Relaxed point defects in Ba4Ga4SnSe12 (P-421c)

Each is one defect in a periodic cell, named by the atoms that it adds and removes. Nearby atoms may have rearranged, and its site needn't be the most stable one. Unless it was free, the lattice is the bulk crystal's, which may come from another functional.

Ga in place of one Se atom (Ba16Ga17Se47Sn4, charge -1), relaxed in r2SCAN+rVV10:
84
Lattice="0 0 12.9737 13.6634 0 0 0 13.6634 0" pbc="T T T"
Se 4.891 0.176 0.31
Ba 7.138 2.649 0.321
Ba 6.559 10.988 0.316
Ga 10.314 11.706 0.34
Se 8.757 13.467 0.291
Ga 3.345 1.951 0.38
Se 4.154 4.003 1.386
Se 9.552 9.641 1.395
Se 5.384 8.031 1.529
Se 8.214 5.582 1.587
Se 1.431 1.213 1.691
Se 12.222 12.403 1.657
Se 10.893 2.793 1.854
Se 2.614 10.804 1.904
Ba 13.209 9.333 2.673
Ga 10.101 4.839 2.899
Se 11.693 6.569 2.899
Se 1.9 7.002 2.905
Ga 3.49 8.753 2.881
Ba 0.236 4.106 2.977
Sn 6.779 6.827 3.279
Se 7.025 11.746 3.526
Ba 9.533 0.293 3.578
Se 6.62 1.905 3.55
Ga 4.848 3.46 3.624
Ga 8.77 10.17 3.624
Ba 4.121 13.309 3.588
Ga 0.648 11.687 4.542
Se 2.789 2.618 4.61
Se 10.833 10.977 4.627
Se 12.417 1.505 4.877
Se 5.508 5.384 4.95
Se 8.092 8.243 4.932
Se 4.28 9.284 5.075
Se 9.628 4.235 5.173
Ga 2.46 10.739 5.949
Se 0.292 9.274 5.992
Ga 11.715 3.394 6.135
Ba 11.107 7.266 6.118
Se 13.481 4.991 6.19
Ba 2.576 6.718 6.163
Sn 0.101 13.518 6.457
Se 4.872 0.218 6.783
Ba 7.096 2.688 6.79
Ba 6.525 11.014 6.828
Se 8.704 13.491 6.761
Ga 3.271 1.963 6.89
Ga 10.33 11.778 6.871
Se 4.101 4.054 7.846
Se 9.508 9.685 7.841
Se 8.287 5.621 8.033
Se 5.421 8.048 8.083
Se 1.394 1.291 8.219
Se 12.103 12.603 8.261
Se 11 2.879 8.381
Se 2.901 10.857 8.375
Ba 13.426 9.676 9.279
Ba 0.32 4.21 9.398
Ga 10.198 4.938 9.353
Se 11.757 6.71 9.399
Se 1.892 7.107 9.387
Ga 3.544 8.793 9.418
Sn 6.856 6.812 9.746
Ba 9.48 0.299 10.017
Se 6.631 1.963 10.018
Se 7.014 11.733 10.047
Ba 4.158 13.431 10.025
Ga 4.86 3.516 10.07
Ga 8.784 10.178 10.08
Se 2.816 2.735 11.141
Se 10.847 10.938 11.107
Se 12.402 1.449 11.287
Se 1.283 12.231 11.303
Se 5.588 5.392 11.422
Se 8.073 8.278 11.417
Se 9.638 4.201 11.589
Se 4.054 9.439 11.687
Se 0.208 8.749 12.509
Ga 11.663 3.345 12.618
Ba 2.629 6.483 12.634
Ba 11 7.137 12.595
Ga 1.983 10.298 12.61
Se 13.443 4.884 12.691
Sn 13.651 0.002 12.958

Ga in place of one Se atom (Ba16Ga17Se47Sn4, charge -3), loosely relaxed in r2SCAN+rVV10:
84
Lattice="0 0 12.9737 13.6634 0 0 0 13.6634 0" pbc="T T T"
Se 4.973 0.309 0.229
Ba 7.182 2.692 0.308
Se 8.725 13.446 0.32
Ga 3.357 2.003 0.351
Ba 6.412 10.992 0.385
Ga 10.271 11.675 0.376
Se 4.186 4.045 1.362
Se 9.467 9.632 1.409
Se 5.401 7.977 1.54
Se 1.439 1.231 1.635
Se 8.292 5.585 1.598
Se 12.218 12.375 1.65
Se 10.896 2.793 1.841
Ga 3.133 10.996 1.91
Ga 3.372 8.739 2.839
Ba 13.472 9.361 2.837
Ga 10.157 4.841 2.929
Ba 0.216 4.061 2.996
Se 11.716 6.598 2.956
Se 1.933 6.768 3.001
Sn 6.831 6.85 3.248
Se 6.765 2.071 3.54
Ba 4.351 13.551 3.524
Ba 9.576 0.28 3.594
Ga 4.913 3.558 3.606
Se 7.072 11.744 3.595
Ga 8.832 10.184 3.658
Se 1.657 11.79 3.989
Se 2.862 2.738 4.628
Se 10.903 10.951 4.664
Se 12.473 1.363 4.874
Se 8.094 8.264 4.946
Se 5.621 5.418 4.968
Se 9.686 4.148 5.178
Se 4.175 9.121 5.161
Ga 2.144 10.253 5.814
Ga 11.747 3.225 6.149
Se 0.237 8.832 6.144
Se 13.44 4.878 6.236
Ba 2.606 6.472 6.173
Ba 11.066 7.167 6.165
Sn 0.238 13.287 6.421
Se 4.895 0.246 6.788
Ba 7.153 2.677 6.826
Ba 6.443 10.992 6.806
Se 8.695 13.448 6.769
Ga 3.28 1.981 6.904
Ga 10.34 11.741 6.905
Se 9.444 9.654 7.846
Se 4.191 4.043 7.863
Se 8.231 5.64 8.061
Se 5.346 8.071 8.087
Se 1.398 1.325 8.19
Se 2.692 10.891 8.153
Se 12.085 12.547 8.294
Se 10.913 2.831 8.392
Ga 10.151 4.923 9.349
Ba 0.278 4.182 9.443
Se 11.722 6.673 9.432
Se 1.899 7.077 9.442
Ga 3.429 8.887 9.377
Ba 13.367 9.624 9.382
Sn 6.776 6.848 9.773
Ba 9.463 0.235 10.025
Se 6.624 1.922 10.033
Se 6.949 11.724 10.044
Ba 4.046 13.367 10.023
Ga 4.868 3.491 10.099
Ga 8.715 10.171 10.085
Se 2.799 2.728 11.115
Se 10.77 10.927 11.13
Se 1.099 12.259 11.2
Se 12.337 1.487 11.29
Se 5.548 5.388 11.449
Se 8.032 8.284 11.442
Se 9.613 4.226 11.592
Se 3.852 9.685 11.605
Ga 11.653 3.388 12.616
Se 0.057 8.773 12.585
Se 13.447 4.9 12.715
Ba 2.618 6.692 12.719
Ba 10.978 7.154 12.673
Sn 13.614 0.018 12.928
Ga 1.752 10.504 12.882

Ga in place of one Se atom (Ba16Ga17Se47Sn4, charge +2, atomic moments summing to 0.7 μB), loosely relaxed in r2SCAN+rVV10:
84
Lattice="0 0 12.9737 13.6634 0 0 0 13.6634 0" pbc="T T T"
Se 4.931 0.159 0.344
Ga 3.447 1.955 0.347
Ba 7.126 2.698 0.308
Ba 6.608 10.959 0.297
Ga 10.25 11.66 0.363
Se 8.801 13.482 0.351
Se 4.091 4.023 1.4
Se 9.623 9.594 1.419
Se 1.332 1.356 1.526
Se 8.219 5.596 1.607
Se 5.319 8.198 1.689
Se 12.252 12.494 1.672
Se 11.022 2.785 1.851
Se 2.467 10.989 1.898
Ba 13.201 9.373 2.799
Ba 0.326 4.255 2.918
Ga 10.138 4.795 2.884
Se 11.674 6.58 2.97
Se 1.929 7.127 3.017
Ga 3.378 8.977 2.952
Sn 6.771 6.84 3.294
Ga 0.55 13.298 3.379
Se 6.662 1.959 3.531
Se 7.134 11.714 3.536
Ba 9.538 0.359 3.645
Ga 4.836 3.442 3.62
Ba 4.359 13.283 3.607
Ga 8.868 10.138 3.651
Se 2.791 2.491 4.558
Se 10.92 11.009 4.628
Se 12.631 1.159 4.965
Se 5.507 5.377 4.952
Se 8.076 8.251 4.968
Se 9.767 3.903 5.098
Se 3.827 10.032 5.101
Ga 11.873 3.24 6.141
Se 0.12 8.958 6.104
Se 13.564 4.878 6.158
Ba 2.684 6.736 6.23
Ba 10.972 7.015 6.198
Ga 1.784 10.578 6.278
Sn 0.373 13.155 6.535
Se 4.933 0.154 6.801
Ga 3.333 1.897 6.844
Ba 7.111 2.647 6.798
Ba 6.626 11.006 6.811
Se 8.809 13.465 6.812
Ga 10.397 11.719 6.885
Se 4.059 4.005 7.822
Se 9.59 9.631 7.867
Se 8.267 5.567 8.019
Se 5.379 8.147 8.079
Se 1.494 1.126 8.185
Se 12.259 12.42 8.241
Se 11.032 2.779 8.353
Se 2.622 10.864 8.511
Ga 10.18 4.834 9.343
Ba 0.366 4.127 9.388
Se 11.763 6.572 9.412
Se 1.907 7.051 9.444
Ba 13.261 9.459 9.405
Ga 3.482 8.79 9.45
Sn 6.836 6.825 9.7
Ba 9.46 0.309 10.035
Se 6.634 1.952 10.02
Ga 4.859 3.496 10.043
Se 7.046 11.714 10.044
Ga 8.809 10.155 10.082
Ba 4.198 13.375 10.057
Se 2.833 2.646 11.111
Se 10.854 11 11.125
Se 12.379 1.485 11.186
Se 1.204 12.227 11.216
Se 5.551 5.408 11.371
Se 8.085 8.248 11.399
Se 9.635 4.122 11.579
Se 3.975 9.578 11.68
Ga 11.708 3.351 12.593
Ba 10.986 7.046 12.629
Se 0.154 8.752 12.628
Ga 1.868 10.363 12.61
Se 13.496 4.884 12.653
Ba 2.653 6.582 12.687
Sn 13.595 0.019 12.809

Ga in place of one Se atom (Ba16Ga17Se47Sn4, charge +4, atomic moments summing to 0.5 μB), relaxed in r2SCAN+rVV10:
84
Lattice="0 0 12.9737 13.6634 0 0 0 13.6634 0" pbc="T T T"
Se 4.949 0.211 0.26
Ga 3.363 1.95 0.34
Ba 7.11 2.681 0.303
Ba 6.605 10.985 0.301
Se 8.726 13.51 0.303
Ga 10.317 11.804 0.391
Se 4.063 4.034 1.419
Se 9.656 9.682 1.403
Se 8.325 5.676 1.542
Se 1.5 1.134 1.656
Se 5.19 8.071 1.668
Se 12.175 12.645 1.711
Se 11.009 2.827 1.882
Se 2.546 10.917 1.914
Ba 13.188 9.754 2.684
Ba 0.416 3.961 2.766
Ga 10.131 4.808 2.893
Se 11.708 6.707 3.012
Ga 3.448 9.025 3.054
Sn 6.794 6.84 3.226
Se 1.898 7.057 3.224
Ba 4.205 13.399 3.378
Se 7.066 11.741 3.51
Ba 9.486 0.3 3.553
Se 6.637 1.913 3.552
Ga 4.884 3.467 3.614
Ga 8.825 10.195 3.596
Se 2.832 2.604 4.606
Ga 13.527 6.947 4.634
Se 10.881 10.929 4.709
Se 12.463 1.515 4.774
Se 5.704 5.33 4.942
Se 7.993 8.316 4.892
Se 1.175 12.18 4.881
Se 9.595 4.165 5.123
Se 4.091 9.622 5.281
Ga 11.646 3.365 6.064
Se 13.569 4.981 6.074
Ba 10.598 7.088 6.34
Ga 2.937 11.482 6.325
Ba 3.038 6.541 6.374
Sn 13.615 0.056 6.511
Se 4.575 13.419 6.686
Ga 3.25 1.837 6.82
Ba 7.133 2.593 6.799
Ba 6.808 10.967 6.773
Se 8.814 13.532 6.785
Ga 10.366 11.772 6.899
Se 4.205 3.834 7.804
Se 9.659 9.692 7.96
Se 8.204 5.515 8.112
Se 5.45 8.167 8.128
Se 1.401 1.251 8.21
Se 12.232 12.486 8.227
Se 11.09 2.873 8.324
Se 2.443 10.844 8.541
Ga 10.17 4.863 9.383
Se 11.736 6.633 9.393
Se 1.883 7.111 9.358
Ga 3.507 8.838 9.415
Ba 0.328 4.207 9.479
Ba 13.231 9.527 9.496
Sn 6.835 6.837 9.8
Se 6.621 1.841 9.985
Se 7.039 11.738 10.01
Ba 9.503 0.325 10.065
Ga 4.899 3.417 10.082
Ba 4.152 13.283 10.127
Ga 8.79 10.2 10.151
Se 2.818 2.687 11.098
Se 12.451 1.496 11.248
Se 10.844 11.024 11.162
Se 1.18 12.191 11.297
Se 5.565 5.35 11.401
Se 8.076 8.279 11.466
Se 9.646 4.133 11.6
Se 4.029 9.509 11.662
Ga 11.707 3.354 12.602
Ba 2.666 6.512 12.587
Ba 10.986 7.141 12.585
Ga 1.959 10.311 12.614
Se 13.449 4.949 12.689
Se 0.219 8.714 12.667
Sn 13.655 0.041 12.927

Ga in place of one Se atom (Ba16Ga17Se47Sn4, charge -2, atomic moments summing to 0.5 μB), loosely relaxed in r2SCAN+rVV10:
84
Lattice="0 0 12.9737 13.6634 0 0 0 13.6634 0" pbc="T T T"
Se 4.901 0.201 0.273
Ba 7.154 2.654 0.304
Ba 6.491 10.958 0.333
Se 8.733 13.441 0.317
Ga 3.344 1.974 0.359
Ga 10.29 11.679 0.373
Se 4.178 4.022 1.361
Se 9.507 9.63 1.419
Se 5.437 7.976 1.541
Se 1.427 1.235 1.649
Se 8.298 5.565 1.586
Se 12.223 12.391 1.65
Se 10.931 2.79 1.849
Ga 2.84 10.869 1.951
Ga 10.161 4.826 2.927
Ga 3.507 8.736 2.889
Ba 13.355 9.36 2.859
Ba 0.237 4.087 2.995
Se 11.715 6.593 2.956
Se 1.95 6.885 2.968
Sn 6.863 6.823 3.256
Se 6.754 2.055 3.54
Ba 9.569 0.286 3.595
Ga 4.911 3.549 3.607
Se 7.043 11.722 3.565
Ba 4.347 13.536 3.556
Ga 8.823 10.181 3.656
Se 1.626 11.8 3.974
Se 2.859 2.73 4.626
Se 10.885 10.971 4.663
Se 12.469 1.374 4.881
Se 5.609 5.418 4.962
Se 8.097 8.262 4.95
Se 9.679 4.151 5.178
Se 4.184 9.162 5.192
Ga 2.125 10.258 5.828
Se 0.226 8.84 6.133
Ga 11.743 3.237 6.154
Se 13.448 4.884 6.232
Ba 2.604 6.482 6.179
Ba 11.056 7.146 6.179
Sn 0.224 13.302 6.42
Se 4.894 0.243 6.787
Ba 7.147 2.678 6.832
Ba 6.469 10.999 6.817
Se 8.692 13.452 6.766
Ga 3.275 1.976 6.903
Ga 10.339 11.751 6.907
Se 9.464 9.654 7.844
Se 4.177 4.039 7.87
Se 8.238 5.636 8.069
Se 5.36 8.076 8.105
Se 1.39 1.313 8.187
Se 2.692 10.899 8.154
Se 12.095 12.557 8.288
Se 10.915 2.84 8.399
Ba 0.281 4.175 9.439
Ga 10.157 4.927 9.369
Se 11.735 6.675 9.435
Se 1.894 7.091 9.437
Ga 3.43 8.888 9.36
Ba 13.354 9.623 9.36
Sn 6.788 6.84 9.779
Ba 9.469 0.237 10.021
Se 6.615 1.912 10.046
Se 6.968 11.718 10.043
Ba 4.063 13.367 10.01
Ga 4.866 3.49 10.103
Ga 8.736 10.163 10.08
Se 2.805 2.709 11.123
Se 10.79 10.919 11.132
Se 1.09 12.31 11.172
Se 12.333 1.507 11.284
Se 8.05 8.277 11.442
Se 5.556 5.385 11.453
Se 9.606 4.241 11.613
Se 3.868 9.702 11.593
Ga 11.652 3.405 12.62
Se 0.12 8.819 12.609
Se 13.457 4.914 12.713
Ba 2.625 6.666 12.692
Ba 11.004 7.168 12.656
Ga 1.786 10.557 12.746
Sn 13.599 0.051 12.932

Ga in place of one Ba atom (Ba15Ga17Se48Sn4, charge +1), relaxed in r2SCAN+rVV10:
84
Lattice="0 0 12.9737 13.6634 0 0 0 13.6634 0" pbc="T T T"
Sn 0.096 0.034 0.078
Se 4.846 0.191 0.262
Ba 7.167 2.607 0.328
Ba 6.491 11.058 0.324
Se 8.778 13.469 0.286
Ga 3.33 2.001 0.396
Ga 10.318 11.704 0.355
Se 4.322 3.995 1.357
Se 9.437 9.685 1.365
Ga 0.008 6.617 1.512
Se 8.328 5.577 1.571
Se 5.402 8.031 1.557
Se 1.411 1.401 1.738
Se 12.199 12.482 1.682
Se 2.695 10.836 1.91
Se 11.065 2.785 1.956
Se 1.982 6.813 2.845
Se 11.677 6.842 2.8
Ga 3.484 8.767 2.827
Ga 10.248 4.809 2.857
Ba 13.388 9.788 3.136
Sn 6.858 6.8 3.256
Ba 4.133 13.504 3.531
Ba 9.464 0.283 3.59
Se 6.663 1.946 3.572
Ga 4.87 3.49 3.644
Ga 8.717 10.186 3.601
Se 6.948 11.729 3.563
Se 2.751 2.809 4.602
Se 10.779 10.984 4.635
Se 12.45 1.39 4.793
Se 5.612 5.399 4.948
Se 8.093 8.259 4.92
Se 1.316 12.222 4.901
Se 9.711 4.231 5.102
Se 3.967 9.293 5.111
Ga 11.766 3.323 6.064
Ba 2.591 6.325 6.137
Se 13.431 4.932 6.222
Ba 11.015 7.123 6.237
Se 0.209 8.715 6.202
Ga 1.993 10.261 6.158
Sn 13.623 13.66 6.528
Se 4.882 0.188 6.761
Ga 3.333 1.962 6.769
Ba 7.155 2.641 6.803
Ba 6.467 10.998 6.803
Se 8.734 13.445 6.819
Ga 10.289 11.695 6.883
Se 4.185 3.983 7.862
Se 9.467 9.628 7.867
Se 8.327 5.575 8.022
Se 5.352 8.013 8.007
Se 1.453 1.24 8.162
Se 12.221 12.358 8.204
Se 10.961 2.776 8.311
Se 2.716 10.801 8.38
Ba 0.272 4.139 9.348
Ga 10.2 4.809 9.369
Se 1.91 6.982 9.44
Ga 3.484 8.728 9.368
Ba 13.373 9.439 9.41
Se 11.722 6.621 9.469
Sn 6.845 6.814 9.651
Se 6.654 1.869 10.028
Se 7.001 11.774 10.033
Ba 4.107 13.408 10.021
Ba 9.547 0.285 10.053
Ga 4.927 3.452 10.082
Ga 8.728 10.193 10.084
Se 2.828 2.789 11.134
Se 10.835 10.871 11.123
Se 12.529 1.51 11.351
Se 5.779 5.317 11.385
Se 7.889 8.328 11.39
Se 1.166 12.071 11.364
Se 9.706 4.119 11.634
Se 3.997 9.401 11.642
Ba 2.929 6.322 12.508
Ba 10.723 7.23 12.521
Ga 11.714 3.312 12.738
Ga 1.994 10.234 12.69
Se 13.52 4.969 12.757
Se 0.122 8.641 12.913

Ga in place of one Sn atom (Ba16Ga17Se48Sn3, charge -3), relaxed in r2SCAN+rVV10:
84
Lattice="0 0 12.9737 13.6634 0 0 0 13.6634 0" pbc="T T T"
Se 4.904 0.178 0.317
Ba 7.077 2.694 0.292
Ba 6.588 10.979 0.293
Se 8.759 13.494 0.312
Ga 3.267 1.893 0.393
Ga 10.4 11.783 0.385
Se 4.055 3.973 1.434
Se 8.369 5.55 1.431
Se 5.299 8.124 1.439
Se 9.62 9.703 1.431
Se 1.362 1.154 1.619
Se 12.303 12.514 1.616
Se 11.075 2.792 1.869
Se 2.588 10.878 1.863
Ga 10.196 4.847 2.807
Ga 3.464 8.823 2.807
Ba 0.382 4.133 2.876
Ba 13.28 9.535 2.876
Se 11.773 6.603 2.955
Se 1.888 7.066 2.953
Sn 6.824 6.82 3.229
Ba 9.51 0.313 3.537
Se 6.616 1.911 3.53
Se 7.044 11.748 3.53
Ba 4.149 13.342 3.54
Ga 4.838 3.47 3.668
Ga 8.824 10.189 3.662
Se 2.787 2.587 4.647
Se 10.874 11.064 4.653
Se 12.446 1.433 4.771
Se 1.204 12.228 4.774
Se 9.657 4.112 5.05
Se 5.539 5.297 5.041
Se 8.111 8.356 5.019
Se 3.999 9.555 5.05
Ga 11.718 3.341 6.079
Ga 1.937 10.323 6.081
Se 13.493 4.89 6.163
Ba 2.68 6.567 6.183
Ba 10.974 7.1 6.181
Se 0.164 8.772 6.167
Sn 13.653 13.662 6.484
Se 4.887 0.163 6.807
Ba 7.095 2.68 6.788
Ba 6.561 10.974 6.789
Se 8.769 13.491 6.806
Ga 3.336 1.937 6.889
Ga 10.318 11.716 6.893
Se 4.098 3.999 7.922
Se 8.351 5.542 7.944
Se 5.304 8.108 7.945
Se 9.545 9.656 7.924
Se 1.429 1.209 8.192
Se 12.225 12.45 8.201
Se 11.066 2.788 8.32
Se 2.594 10.875 8.32
Ga 10.187 4.837 9.305
Ga 3.47 8.824 9.304
Ba 0.316 4.147 9.431
Se 11.747 6.616 9.437
Se 1.91 7.047 9.441
Ba 13.343 9.512 9.431
Sn 6.839 6.838 9.742
Se 6.599 1.892 10.016
Se 7.06 11.776 10.016
Ba 9.53 0.385 10.089
Ba 4.128 13.285 10.095
Ga 4.844 3.469 10.162
Ga 8.815 10.2 10.165
Se 2.789 2.593 11.109
Se 10.872 11.079 11.1
Se 12.51 1.364 11.353
Se 1.15 12.303 11.353
Se 9.696 4.045 11.537
Se 5.549 5.307 11.525
Se 8.114 8.371 11.538
Se 3.967 9.613 11.535
Ga 11.778 3.267 12.584
Ga 1.888 10.398 12.578
Se 13.491 4.907 12.655
Ba 2.693 6.593 12.677
Ba 10.972 7.075 12.674
Se 0.173 8.76 12.655
Ga 0.002 0.005 12.972

Sn in place of one Se atom (Ba16Ga16Se47Sn5, charge -2), relaxed in r2SCAN+rVV10:
84
Lattice="0 0 12.9737 13.6634 0 0 0 13.6634 0" pbc="T T T"
Se 4.981 0.296 0.239
Ba 7.182 2.694 0.312
Se 8.744 13.449 0.322
Ga 3.373 1.998 0.355
Ba 6.472 10.99 0.354
Ga 10.298 11.685 0.372
Se 4.185 4.048 1.37
Se 9.503 9.643 1.421
Se 5.404 7.977 1.548
Se 1.455 1.217 1.63
Se 8.299 5.592 1.596
Se 12.24 12.384 1.651
Se 10.898 2.792 1.842
Sn 3.072 11.009 1.906
Ba 13.383 9.354 2.834
Ga 10.159 4.836 2.931
Ga 3.427 8.64 2.889
Ba 0.211 4.04 2.998
Se 11.724 6.588 2.957
Se 1.907 6.802 2.971
Sn 6.854 6.849 3.257
Se 6.777 2.099 3.549
Ba 9.566 0.29 3.604
Ga 4.918 3.576 3.614
Se 7.056 11.738 3.576
Ba 4.382 13.616 3.562
Ga 8.836 10.2 3.664
Se 1.609 11.819 4.03
Se 2.861 2.759 4.637
Se 10.907 10.976 4.662
Se 12.472 1.361 4.886
Se 8.102 8.277 4.95
Se 5.624 5.435 4.972
Se 9.681 4.147 5.178
Se 4.154 9.132 5.173
Ga 2.115 10.24 5.847
Se 0.218 8.816 6.12
Ga 11.74 3.227 6.155
Se 13.441 4.872 6.238
Ba 2.598 6.445 6.18
Ba 11.05 7.137 6.172
Sn 0.233 13.308 6.434
Se 4.899 0.246 6.799
Ba 7.158 2.684 6.839
Ba 6.462 10.994 6.803
Se 8.687 13.451 6.774
Ga 3.288 1.987 6.908
Ga 10.338 11.753 6.903
Se 9.467 9.655 7.845
Se 4.197 4.044 7.872
Se 8.234 5.645 8.065
Se 5.353 8.078 8.1
Se 1.403 1.321 8.191
Se 2.688 10.886 8.166
Se 12.097 12.557 8.283
Se 10.906 2.826 8.394
Ba 13.321 9.599 9.334
Ba 0.263 4.174 9.448
Ga 10.151 4.917 9.354
Se 11.721 6.668 9.438
Se 1.882 7.077 9.43
Ga 3.42 8.87 9.363
Sn 6.785 6.849 9.776
Ba 9.46 0.245 10.027
Se 6.628 1.927 10.042
Se 6.958 11.722 10.04
Ba 4.065 13.383 10.024
Ga 4.874 3.494 10.107
Ga 8.729 10.17 10.078
Se 2.803 2.743 11.129
Se 10.781 10.934 11.125
Se 1.086 12.266 11.172
Se 12.339 1.494 11.287
Se 8.042 8.286 11.443
Se 5.566 5.39 11.454
Se 9.607 4.222 11.596
Se 3.839 9.676 11.603
Ga 11.651 3.391 12.617
Se 0.065 8.75 12.566
Se 13.446 4.902 12.723
Ba 2.615 6.627 12.683
Ba 10.965 7.138 12.669
Ga 1.709 10.463 12.724
Sn 13.612 0.031 12.924

Sn in place of one Se atom (Ba16Ga16Se47Sn5, charge -1, atomic moments summing to 0.5 μB), loosely relaxed in r2SCAN+rVV10:
84
Lattice="0 0 12.9737 13.6634 0 0 0 13.6634 0" pbc="T T T"
Se 4.896 0.171 0.296
Ba 7.164 2.657 0.312
Ba 6.572 10.957 0.298
Se 8.751 13.449 0.312
Ga 3.343 1.959 0.359
Ga 10.311 11.689 0.359
Se 4.177 4.012 1.355
Se 9.54 9.637 1.417
Se 5.429 7.994 1.54
Se 1.43 1.224 1.65
Se 8.292 5.577 1.581
Se 12.241 12.394 1.645
Se 10.917 2.784 1.851
Sn 2.81 11.016 1.957
Ga 10.158 4.83 2.918
Ga 3.499 8.671 2.902
Ba 13.316 9.377 2.881
Ba 0.226 4.074 2.981
Se 11.721 6.591 2.96
Se 1.914 6.892 2.952
Sn 6.871 6.841 3.254
Se 7.029 11.716 3.544
Ba 9.546 0.285 3.587
Se 6.787 2.119 3.553
Ga 4.919 3.584 3.608
Ga 8.824 10.188 3.648
Ba 4.417 13.64 3.628
Se 1.606 11.973 4.193
Se 2.866 2.766 4.637
Se 10.884 10.99 4.648
Se 12.457 1.373 4.86
Se 8.105 8.274 4.95
Se 5.611 5.448 4.962
Se 9.681 4.141 5.166
Se 4.151 9.176 5.185
Ga 2.111 10.252 5.898
Se 0.218 8.829 6.118
Ga 11.736 3.241 6.155
Se 13.452 4.866 6.23
Ba 2.599 6.459 6.181
Ba 11.043 7.117 6.183
Sn 0.169 13.348 6.391
Se 4.924 0.25 6.825
Ba 6.485 10.986 6.806
Se 8.699 13.449 6.768
Ga 3.305 1.982 6.899
Ba 7.166 2.69 6.858
Ga 10.331 11.741 6.892
Se 9.485 9.648 7.845
Se 4.178 4.038 7.885
Se 1.402 1.264 8.143
Se 8.24 5.644 8.064
Se 5.359 8.074 8.102
Se 2.678 10.886 8.198
Se 12.129 12.524 8.247
Se 10.908 2.825 8.391
Ba 13.319 9.569 9.334
Ba 0.272 4.151 9.437
Ga 10.146 4.91 9.368
Se 11.731 6.648 9.442
Se 1.884 7.076 9.432
Ga 3.427 8.86 9.359
Sn 6.79 6.84 9.777
Ba 9.465 0.247 10.025
Se 6.978 11.714 10.027
Ba 4.085 13.355 10.025
Se 6.612 1.906 10.069
Ga 4.871 3.49 10.118
Ga 8.75 10.163 10.077
Se 2.805 2.692 11.119
Se 10.805 10.946 11.109
Se 1.069 12.305 11.13
Se 12.337 1.502 11.281
Se 8.058 8.277 11.438
Se 5.568 5.388 11.46
Se 9.602 4.214 11.608
Se 3.87 9.68 11.597
Ga 11.651 3.394 12.623
Se 0.104 8.785 12.612
Ga 1.735 10.496 12.609
Se 13.455 4.902 12.711
Ba 2.622 6.618 12.672
Ba 10.979 7.13 12.665
Sn 13.608 0.048 12.922

Sn in place of one Ba atom (Ba15Ga16Se48Sn5, charge +2), loosely relaxed in r2SCAN+rVV10:
84
Lattice="0 0 12.9737 13.6634 0 0 0 13.6634 0" pbc="T T T"
Sn 0.121 0.036 0.096
Se 13.5 5.045 0.112
Se 4.83 0.133 0.319
Ba 7.065 2.563 0.264
Ba 6.544 11.049 0.328
Se 8.857 13.523 0.292
Ga 10.368 11.714 0.351
Ga 3.333 1.962 0.465
Se 4.273 3.998 1.368
Se 9.484 9.679 1.361
Se 8.161 5.551 1.5
Se 5.299 8.027 1.578
Se 12.247 12.441 1.689
Se 1.403 1.391 1.795
Se 2.657 10.853 1.869
Se 11.335 3.028 2.156
Sn 13.377 5.289 2.781
Ga 9.952 4.859 2.901
Se 11.386 6.888 2.884
Ga 3.444 8.84 2.872
Se 1.94 6.764 2.96
Ba 13.395 9.604 2.983
Sn 6.754 6.773 3.259
Se 6.661 1.899 3.535
Ba 9.47 0.242 3.567
Ga 4.869 3.437 3.622
Ga 8.745 10.151 3.604
Se 6.976 11.69 3.57
Ba 4.137 13.404 3.568
Se 2.772 2.725 4.601
Se 10.814 10.903 4.639
Se 12.425 1.27 4.758
Se 8.05 8.216 4.891
Se 1.249 12.14 4.855
Se 5.612 5.324 4.974
Se 3.954 9.346 5.128
Se 9.568 4.184 5.152
Se 13.405 4.854 5.435
Ga 11.657 3.227 5.904
Ba 2.705 6.413 6.193
Se 0.193 8.639 6.203
Ga 1.931 10.233 6.176
Ba 10.93 7.152 6.264
Sn 13.6 13.553 6.514
Se 4.882 0.122 6.777
Ga 3.318 1.87 6.769
Ba 7.052 2.591 6.791
Ba 6.502 10.981 6.831
Se 8.774 13.451 6.809
Ga 10.289 11.653 6.868
Se 4.053 3.922 7.899
Se 9.452 9.602 7.883
Se 5.439 7.981 8.029
Se 1.436 1.141 8.128
Se 8.386 5.486 8.113
Se 12.2 12.312 8.217
Se 11.263 2.825 8.253
Se 2.743 10.758 8.372
Ba 0.532 4.031 9.388
Ga 10.323 4.772 9.389
Se 11.967 6.468 9.426
Ga 3.562 8.702 9.385
Se 1.98 6.954 9.458
Ba 13.453 9.45 9.453
Sn 6.885 6.766 9.717
Ba 9.6 0.318 10.029
Se 6.654 1.873 10.005
Ga 4.896 3.431 10.101
Ga 8.754 10.173 10.112
Se 7.073 11.797 10.058
Ba 4.155 13.34 10.052
Se 10.863 10.879 11.118
Se 2.843 2.675 11.185
Se 1.219 12.22 11.31
Se 12.537 1.558 11.416
Se 5.67 5.324 11.404
Se 7.985 8.277 11.427
Se 4.042 9.506 11.61
Se 9.763 4.124 11.666
Ba 10.939 7.304 12.504
Ba 2.812 6.483 12.649
Ga 1.963 10.299 12.59
Se 0.259 8.686 12.745
Ga 11.773 3.372 12.777
